Relaxed structures from a DFT study of the fcc Rh(111) / 3.6 N atoms per nm² / fcc Rh(111) junction

They can include metastable forms and reference structures, such as a clean host or a free molecule. Learned potentials proposed many of the starting structures, and made any amorphous part.

The stack (N2Rh90), relaxed in r2SCAN under constraints:
92
Lattice="8.0626 0 0 -4.0313 6.9825 0 0 0 33" pbc="T T F"
Rh 0 1.552 6.5
Rh 2.688 1.552 6.5
Rh 5.375 1.552 6.5
Rh -1.344 3.879 6.5
Rh 1.344 3.879 6.5
Rh 4.031 3.879 6.5
Rh -2.688 6.207 6.5
Rh 0 6.207 6.5
Rh 2.688 6.207 6.5
Rh 1.344 0.776 8.694
Rh 4.031 0.776 8.694
Rh 6.719 0.776 8.694
Rh 0 3.103 8.694
Rh 2.688 3.103 8.694
Rh 5.375 3.103 8.694
Rh -1.344 5.431 8.694
Rh 1.344 5.431 8.694
Rh 4.031 5.431 8.694
Rh -0.001 0 10.863
Rh 2.688 0 10.863
Rh -1.338 2.33 10.863
Rh 1.344 2.327 10.869
Rh 4.026 2.33 10.863
Rh 0 4.653 10.87
Rh 2.687 4.653 10.87
Rh 5.375 4.652 10.863
Rh 1.344 6.974 10.863
Rh 5.375 1.55 13.019
Rh -2.687 6.206 13.04
Rh -0.002 1.556 13.07
Rh 2.69 1.556 13.07
Rh -1.34 3.873 13.069
Rh 1.344 3.879 13.087
Rh 4.028 3.873 13.069
Rh 0.006 6.205 13.07
Rh 2.682 6.205 13.07
Rh 4 0.757 15.243
Rh 6.751 0.757 15.243
Rh 5.375 3.138 15.244
Rh 1.344 0.85 15.263
Rh 0.024 3.116 15.32
Rh 2.663 3.116 15.32
Rh -1.278 5.392 15.262
Rh 1.344 5.403 15.322
Rh 3.966 5.392 15.262
N -2.687 6.205 16.445
N 5.375 1.549 16.469
Rh 1.344 2.351 17.593
Rh 0.024 4.638 17.595
Rh 2.663 4.638 17.595
Rh 2.719 0.015 17.672
Rh 8.031 0.015 17.671
Rh -1.278 2.362 17.653
Rh 3.966 2.362 17.653
Rh 5.375 4.617 17.671
Rh 1.344 6.905 17.652
Rh 0.006 1.549 19.845
Rh 2.682 1.549 19.845
Rh -1.34 3.881 19.846
Rh 1.344 3.875 19.828
Rh 4.028 3.881 19.846
Rh -0.002 6.198 19.845
Rh 2.69 6.198 19.845
Rh 5.375 1.548 19.875
Rh -2.687 6.204 19.896
Rh 0 3.101 22.045
Rh 2.687 3.101 22.045
Rh 1.344 5.427 22.045
Rh 1.344 0.78 22.052
Rh 4.031 0.772 22.052
Rh 6.72 0.772 22.052
Rh 5.375 3.103 22.052
Rh -1.338 5.425 22.051
Rh 4.026 5.425 22.051
Rh 1.344 2.324 24.22
Rh 4.031 2.324 24.22
Rh 6.719 2.324 24.22
Rh 0 4.651 24.22
Rh 2.688 4.651 24.22
Rh 5.375 4.651 24.22
Rh -1.344 6.979 24.22
Rh 1.344 6.979 24.22
Rh 4.031 6.979 24.22
Rh 0 1.548 26.415
Rh 2.688 1.548 26.415
Rh 5.375 1.548 26.415
Rh -1.344 3.875 26.415
Rh 1.344 3.875 26.415
Rh 4.031 3.875 26.415
Rh -2.687 6.203 26.415
Rh 0 6.203 26.415
Rh 2.688 6.203 26.415

The stack (N2Rh90), relaxed in r2SCAN under constraints:
92
Lattice="8.0626 0 0 -4.0313 6.9825 0 0 0 33" pbc="T T F"
Rh 0 1.552 6.5
Rh 2.688 1.552 6.5
Rh 5.375 1.552 6.5
Rh -1.344 3.879 6.5
Rh 1.344 3.879 6.5
Rh 4.031 3.879 6.5
Rh -2.688 6.207 6.5
Rh 0 6.207 6.5
Rh 2.688 6.207 6.5
Rh 1.344 0.776 8.694
Rh 4.031 0.776 8.694
Rh 6.719 0.776 8.694
Rh 0 3.103 8.694
Rh 2.688 3.103 8.694
Rh 5.375 3.103 8.694
Rh -1.344 5.431 8.694
Rh 1.344 5.431 8.694
Rh 4.031 5.431 8.694
Rh 0.005 0.002 10.864
Rh 5.37 0.002 10.864
Rh 1.344 2.326 10.87
Rh 4.031 2.326 10.87
Rh 6.719 2.324 10.863
Rh 2.688 4.646 10.864
Rh -2.688 4.655 10.863
Rh 0.001 4.655 10.863
Rh -1.344 6.982 10.87
Rh -1.344 3.878 13.041
Rh 2.688 6.205 13.02
Rh 0.004 1.546 13.069
Rh 5.371 1.546 13.069
Rh 2.688 1.551 13.086
Rh 1.349 3.878 13.07
Rh 4.026 3.878 13.07
Rh -2.69 6.211 13.069
Rh 0.002 6.211 13.069
Rh 6.719 0.811 15.243
Rh 1.311 5.411 15.243
Rh 4.064 5.411 15.243
Rh 1.368 0.788 15.32
Rh 4.008 0.788 15.32
Rh 0.067 3.063 15.262
Rh 2.688 3.076 15.322
Rh 5.308 3.063 15.262
Rh -1.344 5.506 15.263
N -1.344 3.877 16.455
N 2.688 6.204 16.476
Rh 0.066 0.034 17.644
Rh 2.688 0.022 17.581
Rh 5.309 0.034 17.644
Rh 1.367 2.311 17.583
Rh 4.008 2.311 17.583
Rh 2.688 4.578 17.644
Rh 6.719 2.289 17.664
Rh 0.032 4.67 17.665
Rh 5.343 4.67 17.666
Rh 2.688 1.546 19.825
Rh 0.003 1.55 19.851
Rh 5.372 1.55 19.851
Rh -1.344 3.874 19.897
Rh 1.343 3.87 19.851
Rh 4.032 3.87 19.851
Rh -2.684 6.203 19.851
Rh -0.004 6.203 19.851
Rh 2.688 6.202 19.874
Rh 1.344 2.325 22.058
Rh 4.032 2.325 22.058
Rh 6.719 2.32 22.063
Rh 2.688 4.646 22.059
Rh 0.003 4.654 22.063
Rh 5.372 4.654 22.063
Rh -4.027 6.982 22.059
Rh -1.344 6.979 22.058
Rh 1.339 6.982 22.059
Rh 1.344 0.773 24.225
Rh 4.031 0.773 24.225
Rh 6.719 0.773 24.225
Rh 0 3.1 24.225
Rh 2.688 3.1 24.225
Rh 5.375 3.1 24.225
Rh -1.344 5.428 24.225
Rh 1.344 5.428 24.225
Rh 4.031 5.428 24.225
Rh 0 1.549 26.42
Rh 2.688 1.549 26.42
Rh 5.375 1.549 26.42
Rh -1.344 3.876 26.42
Rh 1.344 3.876 26.42
Rh 4.031 3.876 26.42
Rh -2.687 6.203 26.42
Rh 0 6.203 26.42
Rh 2.688 6.203 26.42

The stack (N2Rh90), relaxed in r2SCAN under constraints:
92
Lattice="8.0626 0 0 -4.0313 6.9825 0 0 0 33" pbc="T T F"
Rh 0 1.552 6.5
Rh 2.688 1.552 6.5
Rh 5.375 1.552 6.5
Rh -1.344 3.879 6.5
Rh 1.344 3.879 6.5
Rh 4.031 3.879 6.5
Rh -2.688 6.207 6.5
Rh 0 6.207 6.5
Rh 2.688 6.207 6.5
Rh 1.344 0.776 8.694
Rh 4.031 0.776 8.694
Rh 6.719 0.776 8.694
Rh 0 3.103 8.694
Rh 2.688 3.103 8.694
Rh 5.375 3.103 8.694
Rh -1.344 5.431 8.694
Rh 1.344 5.431 8.694
Rh 4.031 5.431 8.694
Rh 0 0 10.863
Rh 2.688 0 10.863
Rh -1.338 2.33 10.863
Rh 1.344 2.326 10.87
Rh 4.025 2.33 10.863
Rh 0 4.653 10.87
Rh 2.688 4.653 10.87
Rh 5.375 4.651 10.864
Rh 1.344 6.973 10.863
Rh 5.375 1.55 13.019
Rh -2.687 6.206 13.041
Rh -0.003 1.558 13.071
Rh 2.691 1.558 13.071
Rh -1.339 3.872 13.07
Rh 1.344 3.879 13.085
Rh 4.027 3.872 13.07
Rh 0.007 6.206 13.072
Rh 2.681 6.206 13.072
Rh 4 0.758 15.241
Rh 6.75 0.758 15.241
Rh 5.375 3.136 15.241
Rh 1.344 0.852 15.255
Rh 0.024 3.116 15.318
Rh 2.663 3.116 15.318
Rh -1.276 5.391 15.254
Rh 1.344 5.403 15.318
Rh 3.964 5.391 15.254
N -2.688 6.204 16.428
N 5.375 1.548 16.469
Rh 1.344 2.351 17.616
Rh 0.025 4.636 17.617
Rh 2.663 4.636 17.617
Rh 2.718 0.012 17.673
Rh 8.033 0.012 17.673
Rh -1.278 2.36 17.669
Rh 3.966 2.36 17.669
Rh 5.375 4.615 17.671
Rh 1.344 6.904 17.669
Rh 1.344 0.785 19.874
Rh 4.036 0.773 19.898
Rh 6.715 0.773 19.898
Rh 0.006 3.103 19.873
Rh 2.681 3.103 19.873
Rh 5.375 3.095 19.897
Rh -1.333 5.42 19.874
Rh 1.344 5.419 19.873
Rh 4.021 5.42 19.874
Rh 0 1.548 22.067
Rh 2.687 1.548 22.067
Rh 5.375 1.548 22.105
Rh -1.343 3.874 22.067
Rh 1.344 3.875 22.095
Rh 4.03 3.874 22.067
Rh -2.687 6.202 22.067
Rh 0.001 6.201 22.067
Rh 2.687 6.201 22.067
Rh 1.344 2.323 24.245
Rh 4.031 2.323 24.245
Rh 6.719 2.323 24.245
Rh 0 4.651 24.245
Rh 2.688 4.651 24.245
Rh 5.375 4.651 24.245
Rh -1.344 6.978 24.245
Rh 1.344 6.978 24.245
Rh 4.031 6.978 24.245
Rh 1.344 0.771 26.44
Rh 4.031 0.771 26.44
Rh 6.719 0.771 26.44
Rh 0 3.099 26.44
Rh 2.688 3.099 26.44
Rh 5.375 3.099 26.44
Rh -1.344 5.426 26.44
Rh 1.344 5.426 26.44
Rh 4.031 5.426 26.44

The stack (N2Rh90), relaxed in r2SCAN under constraints:
92
Lattice="8.0626 0 0 -4.0313 6.9825 0 0 0 33" pbc="T T F"
Rh 0 1.552 6.5
Rh 2.688 1.552 6.5
Rh 5.375 1.552 6.5
Rh -1.344 3.879 6.5
Rh 1.344 3.879 6.5
Rh 4.031 3.879 6.5
Rh -2.688 6.207 6.5
Rh 0 6.207 6.5
Rh 2.688 6.207 6.5
Rh 1.344 0.776 8.694
Rh 4.031 0.776 8.694
Rh 6.719 0.776 8.694
Rh 0 3.103 8.694
Rh 2.688 3.103 8.694
Rh 5.375 3.103 8.694
Rh -1.344 5.431 8.694
Rh 1.344 5.431 8.694
Rh 4.031 5.431 8.694
Rh 2.692 0.001 10.862
Rh -1.345 2.33 10.865
Rh 1.347 2.331 10.862
Rh 4.033 2.328 10.866
Rh 0.002 4.655 10.868
Rh 2.684 4.654 10.871
Rh 5.377 4.65 10.865
Rh 1.342 6.98 10.871
Rh 4.026 6.978 10.856
Rh 0 1.547 13.024
Rh -2.69 6.209 13.024
Rh 2.698 1.556 13.063
Rh 5.375 1.554 13.073
Rh -1.351 3.874 13.069
Rh 1.351 3.878 13.08
Rh 4.034 3.877 13.072
Rh 0.003 6.212 13.081
Rh 2.686 6.205 13.072
Rh 1.39 0.802 15.216
Rh 6.639 0.741 15.267
Rh 4.05 0.796 15.309
Rh 2.715 3.109 15.308
Rh 5.339 3.082 15.297
Rh -0.001 3.163 15.252
Rh -1.291 5.398 15.251
Rh 1.333 5.424 15.342
Rh 3.962 5.378 15.267
N -0.071 1.601 16.458
N -2.679 6.119 16.457
Rh 1.351 2.341 17.649
Rh 3.98 2.296 17.574
Rh -0.026 4.637 17.619
Rh 2.598 4.611 17.608
Rh 1.263 6.924 17.607
Rh -1.326 6.978 17.648
Rh 6.604 2.321 17.664
Rh 5.314 4.556 17.663
Rh 3.923 6.918 17.7
Rh 2.627 1.514 19.844
Rh 5.31 1.507 19.835
Rh -1.398 3.845 19.846
Rh 1.279 3.842 19.844
Rh 3.962 3.841 19.835
Rh -0.061 6.165 19.843
Rh -0.059 1.511 19.891
Rh -2.75 6.173 19.892
Rh 2.615 6.163 19.852
Rh 3.971 0.739 22.045
Rh 2.629 3.066 22.045
Rh 5.311 3.064 22.047
Rh 1.28 5.392 22.05
Rh 1.287 0.741 22.059
Rh 6.652 0.736 22.053
Rh -0.064 3.069 22.05
Rh -1.405 5.39 22.05
Rh 3.966 5.389 22.053
Rh 1.282 2.288 24.221
Rh 3.969 2.288 24.221
Rh 6.657 2.288 24.221
Rh -0.062 4.616 24.221
Rh 2.626 4.616 24.221
Rh 5.313 4.616 24.221
Rh -1.406 6.943 24.221
Rh 1.282 6.943 24.221
Rh 3.969 6.943 24.221
Rh -0.062 1.513 26.415
Rh 2.626 1.513 26.415
Rh 5.313 1.513 26.415
Rh -1.406 3.84 26.415
Rh 1.282 3.84 26.415
Rh 3.969 3.84 26.415
Rh -2.75 6.168 26.415
Rh -0.062 6.168 26.415
Rh 2.626 6.168 26.415

The stack (N2Rh90), relaxed in r2SCAN under constraints:
92
Lattice="8.0626 0 0 -4.0313 6.9825 0 0 0 33" pbc="T T F"
Rh 0 1.552 6.5
Rh 2.688 1.552 6.5
Rh 5.375 1.552 6.5
Rh -1.344 3.879 6.5
Rh 1.344 3.879 6.5
Rh 4.031 3.879 6.5
Rh -2.688 6.207 6.5
Rh 0 6.207 6.5
Rh 2.688 6.207 6.5
Rh 1.344 0.776 8.694
Rh 4.031 0.776 8.694
Rh 6.719 0.776 8.694
Rh 0 3.103 8.694
Rh 2.688 3.103 8.694
Rh 5.375 3.103 8.694
Rh -1.344 5.431 8.694
Rh 1.344 5.431 8.694
Rh 4.031 5.431 8.694
Rh 5.379 0 10.863
Rh -1.34 2.329 10.861
Rh 1.336 2.327 10.854
Rh 4.034 2.331 10.864
Rh -0.002 4.647 10.853
Rh 2.693 4.659 10.87
Rh 5.374 4.654 10.877
Rh -1.345 6.981 10.865
Rh 4.03 6.981 10.877
Rh 2.658 1.565 13.033
Rh 5.4 1.567 13.049
Rh 1.343 3.878 13.038
Rh -0.004 6.175 13.033
Rh 0.001 1.551 13.082
Rh -1.345 3.881 13.083
Rh 4.036 3.881 13.095
Rh -2.683 6.209 13.091
Rh 2.691 6.209 13.095
Rh 4.018 0.769 15.066
Rh 1.327 0.748 15.309
Rh 6.733 0.777 15.336
Rh -0.064 3.066 15.277
Rh 2.74 3.08 15.258
Rh 5.383 3.115 15.336
Rh -1.377 5.432 15.309
Rh 4.058 5.446 15.332
Rh 1.349 5.487 15.259
N 1.342 3.877 16.457
N 4.029 0.774 16.919
Rh 8.055 0.009 17.6
Rh 6.709 2.322 17.613
Rh 5.379 4.645 17.598
Rh 1.324 2.271 17.664
Rh 4.056 2.462 17.707
Rh -0.059 4.667 17.664
Rh 2.746 4.69 17.678
Rh -1.482 6.904 17.675
Rh 1.473 6.937 17.706
Rh -0.007 1.549 19.848
Rh -1.351 3.877 19.847
Rh 2.682 1.555 19.889
Rh 5.377 1.554 19.896
Rh 1.343 3.88 19.898
Rh 4.029 3.896 19.901
Rh -2.705 6.198 19.881
Rh -0.002 6.202 19.888
Rh 2.7 6.198 19.901
Rh 1.337 0.772 22.077
Rh 4.027 0.774 22.075
Rh 6.721 0.774 22.077
Rh -0.007 3.1 22.076
Rh 2.687 3.103 22.085
Rh 5.373 3.107 22.077
Rh -1.351 5.428 22.078
Rh 1.343 5.433 22.084
Rh 4.032 5.433 22.114
Rh 1.341 2.326 24.252
Rh 4.028 2.326 24.252
Rh 6.716 2.326 24.252
Rh -0.003 4.654 24.252
Rh 2.684 4.654 24.252
Rh 5.372 4.654 24.252
Rh -1.347 6.981 24.252
Rh 1.341 6.981 24.252
Rh 4.028 6.981 24.252
Rh -0.003 1.551 26.447
Rh 2.684 1.551 26.447
Rh 5.372 1.551 26.447
Rh -1.347 3.878 26.447
Rh 1.341 3.878 26.447
Rh 4.028 3.878 26.447
Rh -2.691 6.205 26.447
Rh -0.003 6.205 26.447
Rh 2.684 6.205 26.447

The stack (N2Rh90), relaxed in r2SCAN under constraints:
92
Lattice="8.0626 0 0 -4.0313 6.9825 0 0 0 33" pbc="T T F"
Rh 0 1.552 6.5
Rh 2.688 1.552 6.5
Rh 5.375 1.552 6.5
Rh -1.344 3.879 6.5
Rh 1.344 3.879 6.5
Rh 4.031 3.879 6.5
Rh -2.688 6.207 6.5
Rh 0 6.207 6.5
Rh 2.688 6.207 6.5
Rh 1.344 0.776 8.694
Rh 4.031 0.776 8.694
Rh 6.719 0.776 8.694
Rh 0 3.103 8.694
Rh 2.688 3.103 8.694
Rh 5.375 3.103 8.694
Rh -1.344 5.431 8.694
Rh 1.344 5.431 8.694
Rh 4.031 5.431 8.694
Rh 4.035 2.326 10.845
Rh -0.001 0 10.862
Rh 2.689 0.001 10.867
Rh 5.373 0.005 10.878
Rh 1.345 2.324 10.864
Rh 6.714 2.327 10.877
Rh -0.004 4.658 10.869
Rh 2.691 4.656 10.864
Rh 5.375 4.653 10.867
Rh 0.006 1.545 13.044
Rh 2.689 1.545 13.05
Rh 1.347 3.877 13.029
Rh 4.037 3.881 13.05
Rh 2.698 6.205 13.045
Rh 5.366 1.557 13.09
Rh -1.36 3.89 13.072
Rh -2.684 6.204 13.06
Rh -0.018 6.214 13.072
Rh 2.804 3.035 15.238
Rh -0.107 3.06 15.232
Rh 1.327 5.542 15.231
Rh 1.402 0.776 15.295
Rh 6.667 0.805 15.314
Rh 4.061 5.378 15.296
Rh 4.025 0.763 15.368
Rh 5.383 3.113 15.368
Rh -1.333 5.423 15.352
N 1.349 3.875 16.07
N -4.021 6.975 16.531
Rh 5.347 1.569 17.648
Rh -1.356 3.88 17.644
Rh -0.006 6.219 17.644
Rh -0.003 1.61 17.72
Rh 2.718 1.556 17.665
Rh 4.044 3.852 17.665
Rh -2.62 6.168 17.706
Rh 2.635 6.181 17.722
Rh 1.358 3.872 17.918
Rh 0 0 19.937
Rh 2.688 0.005 19.892
Rh 5.368 0.005 19.877
Rh 1.345 2.295 19.945
Rh 4.024 2.332 19.881
Rh 6.713 2.332 19.876
Rh -0.029 4.673 19.929
Rh 2.717 4.672 19.945
Rh 5.372 4.654 19.893
Rh 1.344 0.769 22.122
Rh 4.032 0.776 22.098
Rh 6.711 0.781 22.106
Rh -0.006 3.105 22.112
Rh 2.687 3.103 22.11
Rh 5.375 3.102 22.098
Rh -1.35 5.435 22.114
Rh 1.339 5.435 22.112
Rh 4.038 5.432 22.122
Rh -0.001 1.553 24.281
Rh 2.686 1.553 24.281
Rh 5.374 1.553 24.281
Rh -1.345 3.881 24.281
Rh 1.342 3.881 24.281
Rh 4.03 3.881 24.281
Rh -2.689 6.208 24.281
Rh -0.001 6.208 24.281
Rh 2.686 6.208 24.281
Rh -0.001 0.002 26.475
Rh 2.686 0.002 26.475
Rh 5.374 0.002 26.475
Rh -1.345 2.329 26.475
Rh 1.342 2.329 26.475
Rh 4.03 2.329 26.475
Rh -2.689 4.657 26.475
Rh -0.001 4.657 26.475
Rh 2.686 4.657 26.475

The stack (N2Rh90), relaxed in r2SCAN under constraints:
92
Lattice="8.0626 0 0 -4.0313 6.9825 0 0 0 33" pbc="T T F"
Rh 0 1.552 6.5
Rh 2.688 1.552 6.5
Rh 5.375 1.552 6.5
Rh -1.344 3.879 6.5
Rh 1.344 3.879 6.5
Rh 4.031 3.879 6.5
Rh -2.688 6.207 6.5
Rh 0 6.207 6.5
Rh 2.688 6.207 6.5
Rh 1.344 0.776 8.694
Rh 4.031 0.776 8.694
Rh 6.719 0.776 8.694
Rh 0 3.103 8.694
Rh 2.688 3.103 8.694
Rh 5.375 3.103 8.694
Rh -1.344 5.431 8.694
Rh 1.344 5.431 8.694
Rh 4.031 5.431 8.694
Rh 0.004 4.651 10.834
Rh 8.059 0.002 10.87
Rh -1.339 2.328 10.871
Rh 1.341 2.329 10.869
Rh 4.03 2.328 10.873
Rh -2.686 4.651 10.863
Rh 2.684 4.656 10.869
Rh -1.341 6.981 10.862
Rh 1.345 6.977 10.87
Rh -1.329 3.886 13.046
Rh -2.685 6.205 13.049
Rh 0.001 6.19 13.047
Rh 2.686 1.548 13.058
Rh 5.38 1.549 13.05
Rh -0.003 1.553 13.097
Rh 1.33 3.886 13.067
Rh 4.033 3.882 13.06
Rh 2.684 6.208 13.098
Rh 4.059 0.647 15.244
Rh 5.501 3.144 15.245
Rh 1.326 0.833 15.281
Rh 6.711 0.78 15.335
Rh -0.005 3.095 15.345
Rh 2.558 3.177 15.277
Rh -1.28 5.393 15.266
Rh 1.349 5.439 15.346
Rh 3.973 5.417 15.283
N 4.032 2.328 16.059
N -2.685 6.208 16.493
Rh -1.329 2.326 17.596
Rh 1.331 2.355 17.625
Rh 0.03 4.639 17.601
Rh 2.657 4.652 17.625
Rh 1.353 6.971 17.595
Rh 2.745 0.023 17.677
Rh 8.002 0.035 17.659
Rh 5.384 4.596 17.676
Rh 4.017 2.336 17.907
Rh 2.64 1.525 19.927
Rh 5.422 1.524 19.906
Rh 0.002 1.555 19.863
Rh -1.345 3.87 19.851
Rh 1.355 3.872 19.852
Rh 4.031 3.932 19.926
Rh -2.68 6.202 19.902
Rh 0.007 6.21 19.851
Rh 2.685 6.201 19.862
Rh 0 0 22.083
Rh -1.338 2.332 22.088
Rh 1.344 2.331 22.092
Rh 4.033 2.327 22.09
Rh -2.68 4.65 22.096
Rh 0.003 4.654 22.078
Rh 2.684 4.653 22.092
Rh -1.336 6.978 22.096
Rh 1.344 6.976 22.088
Rh 1.346 0.775 24.254
Rh 4.033 0.775 24.254
Rh 6.721 0.775 24.254
Rh 0.002 3.102 24.254
Rh 2.69 3.102 24.254
Rh 5.377 3.102 24.254
Rh -1.342 5.43 24.254
Rh 1.346 5.43 24.254
Rh 4.033 5.43 24.254
Rh 0.002 1.551 26.448
Rh 2.69 1.551 26.448
Rh 5.377 1.551 26.448
Rh -1.342 3.878 26.448
Rh 1.346 3.878 26.448
Rh 4.033 3.878 26.448
Rh -2.685 6.206 26.448
Rh 0.002 6.206 26.448
Rh 2.69 6.206 26.448

The stack (N2Rh90), relaxed in r2SCAN under constraints:
92
Lattice="8.0626 0 0 -4.0313 6.9825 0 0 0 33" pbc="T T F"
Rh 0 1.552 6.5
Rh 2.688 1.552 6.5
Rh 5.375 1.552 6.5
Rh -1.344 3.879 6.5
Rh 1.344 3.879 6.5
Rh 4.031 3.879 6.5
Rh -2.688 6.207 6.5
Rh 0 6.207 6.5
Rh 2.688 6.207 6.5
Rh 1.344 0.776 8.694
Rh 4.031 0.776 8.694
Rh 6.719 0.776 8.694
Rh 0 3.103 8.694
Rh 2.688 3.103 8.694
Rh 5.375 3.103 8.694
Rh -1.344 5.431 8.694
Rh 1.344 5.431 8.694
Rh 4.031 5.431 8.694
Rh 2.688 0.006 10.856
Rh -1.344 2.333 10.853
Rh 1.343 2.327 10.867
Rh 4.032 2.327 10.867
Rh 0.005 4.652 10.856
Rh 2.688 4.656 10.867
Rh 5.37 4.652 10.856
Rh -4.026 6.979 10.852
Rh 1.339 6.979 10.852
Rh -0.012 1.543 13.043
Rh 5.387 1.543 13.043
Rh 2.687 6.219 13.046
Rh 2.687 1.54 13.066
Rh -1.344 3.891 13.066
Rh 1.335 3.883 13.066
Rh 4.04 3.883 13.066
Rh -2.676 6.199 13.067
Rh -0.012 6.199 13.067
Rh 1.311 2.311 15.28
Rh 4.064 2.311 15.28
Rh -1.344 2.404 15.285
Rh -2.664 4.669 15.344
Rh -0.024 4.669 15.344
Rh 2.688 4.692 15.283
Rh -3.964 6.945 15.286
Rh 1.276 6.945 15.286
Rh -1.344 6.958 15.346
N 6.719 0.775 16.471
N 2.687 3.101 16.51
Rh -1.344 3.9 17.628
Rh -2.665 6.191 17.628
Rh -0.023 6.191 17.628
Rh 2.687 1.471 17.695
Rh 0.032 1.566 17.708
Rh 5.343 1.566 17.708
Rh 1.275 3.915 17.695
Rh 4.099 3.915 17.695
Rh 2.687 6.168 17.708
Rh 1.34 0.766 19.877
Rh 4.035 0.766 19.877
Rh 6.719 0.773 19.926
Rh -0.007 3.1 19.876
Rh 2.687 3.099 19.904
Rh 5.382 3.1 19.876
Rh -1.344 5.426 19.862
Rh 1.339 5.433 19.877
Rh 4.036 5.433 19.877
Rh -1.344 2.333 22.083
Rh 1.343 2.324 22.084
Rh 4.032 2.324 22.084
Rh 0 4.653 22.077
Rh 2.688 4.654 22.084
Rh 5.375 4.653 22.077
Rh -4.025 6.976 22.083
Rh -1.344 6.98 22.077
Rh 1.338 6.976 22.083
Rh 0 1.548 24.252
Rh 2.688 1.548 24.252
Rh 5.375 1.548 24.252
Rh -1.344 3.875 24.252
Rh 1.344 3.875 24.252
Rh 4.031 3.875 24.252
Rh -2.688 6.203 24.252
Rh 0 6.203 24.252
Rh 2.688 6.203 24.252
Rh 1.344 0.772 26.447
Rh 4.031 0.772 26.447
Rh 6.719 0.772 26.447
Rh 0 3.099 26.447
Rh 2.688 3.099 26.447
Rh 5.375 3.099 26.447
Rh -1.344 5.427 26.447
Rh 1.344 5.427 26.447
Rh 4.031 5.427 26.447

The stack (N2Rh90), relaxed in r2SCAN under constraints:
92
Lattice="8.0626 0 0 -4.0313 6.9825 0 0 0 33" pbc="T T F"
Rh 0 1.552 6.5
Rh 2.688 1.552 6.5
Rh 5.375 1.552 6.5
Rh -1.344 3.879 6.5
Rh 1.344 3.879 6.5
Rh 4.031 3.879 6.5
Rh -2.688 6.207 6.5
Rh 0 6.207 6.5
Rh 2.688 6.207 6.5
Rh 1.344 0.776 8.694
Rh 4.031 0.776 8.694
Rh 6.719 0.776 8.694
Rh 0 3.103 8.694
Rh 2.688 3.103 8.694
Rh 5.375 3.103 8.694
Rh -1.344 5.431 8.694
Rh 1.344 5.431 8.694
Rh 4.031 5.431 8.694
Rh 2.689 0 10.868
Rh 1.349 2.328 10.862
Rh 4.029 2.324 10.872
Rh 6.714 2.323 10.856
Rh -2.688 4.657 10.866
Rh 0.003 4.658 10.862
Rh 2.689 4.654 10.867
Rh 1.341 6.981 10.872
Rh 4.033 6.978 10.866
Rh -0.002 1.553 13.025
Rh -1.343 3.874 13.025
Rh 5.374 1.55 13.071
Rh 2.691 1.556 13.081
Rh 1.356 3.884 13.062
Rh 4.031 3.882 13.072
Rh -2.694 6.202 13.07
Rh 0.007 6.206 13.08
Rh 2.691 6.205 13.071
Rh 0.049 3.13 15.211
Rh 1.396 0.743 15.254
Rh 6.649 0.723 15.266
Rh 4.02 0.768 15.344
Rh 2.707 3.122 15.309
Rh 5.295 3.067 15.266
Rh 1.371 5.436 15.308
Rh 3.997 5.409 15.295
Rh -1.345 5.491 15.254
N 0.006 1.469 16.465
N -1.411 3.923 16.465
Rh 1.364 2.325 17.641
Rh 3.952 2.271 17.596
Rh 2.64 4.625 17.56
Rh 0.01 4.669 17.641
Rh 1.257 6.939 17.597
Rh -1.368 6.966 17.608
Rh 6.609 2.262 17.696
Rh 5.264 4.65 17.658
Rh 3.974 6.886 17.657
Rh 2.627 1.511 19.847
Rh 1.286 3.842 19.849
Rh 3.968 3.836 19.837
Rh -0.062 6.168 19.847
Rh 2.622 6.167 19.838
Rh -0.059 1.519 19.894
Rh 5.304 1.507 19.86
Rh -1.398 3.838 19.893
Rh -2.743 6.171 19.853
Rh 1.286 2.29 22.061
Rh 3.97 2.289 22.061
Rh 6.653 2.286 22.067
Rh -0.059 4.619 22.061
Rh 2.626 4.617 22.056
Rh 5.312 4.619 22.061
Rh -1.405 6.945 22.06
Rh 1.282 6.944 22.062
Rh 3.972 6.941 22.062
Rh 1.284 0.738 24.227
Rh 3.971 0.738 24.227
Rh 6.659 0.738 24.227
Rh -0.06 3.066 24.227
Rh 2.627 3.066 24.227
Rh 5.315 3.066 24.227
Rh -1.404 5.393 24.227
Rh 1.283 5.393 24.227
Rh 3.971 5.393 24.227
Rh -0.06 1.514 26.421
Rh 2.627 1.514 26.421
Rh 5.315 1.514 26.421
Rh -1.404 3.842 26.421
Rh 1.284 3.842 26.421
Rh 3.971 3.842 26.421
Rh -2.748 6.169 26.421
Rh -0.06 6.169 26.421
Rh 2.627 6.169 26.421
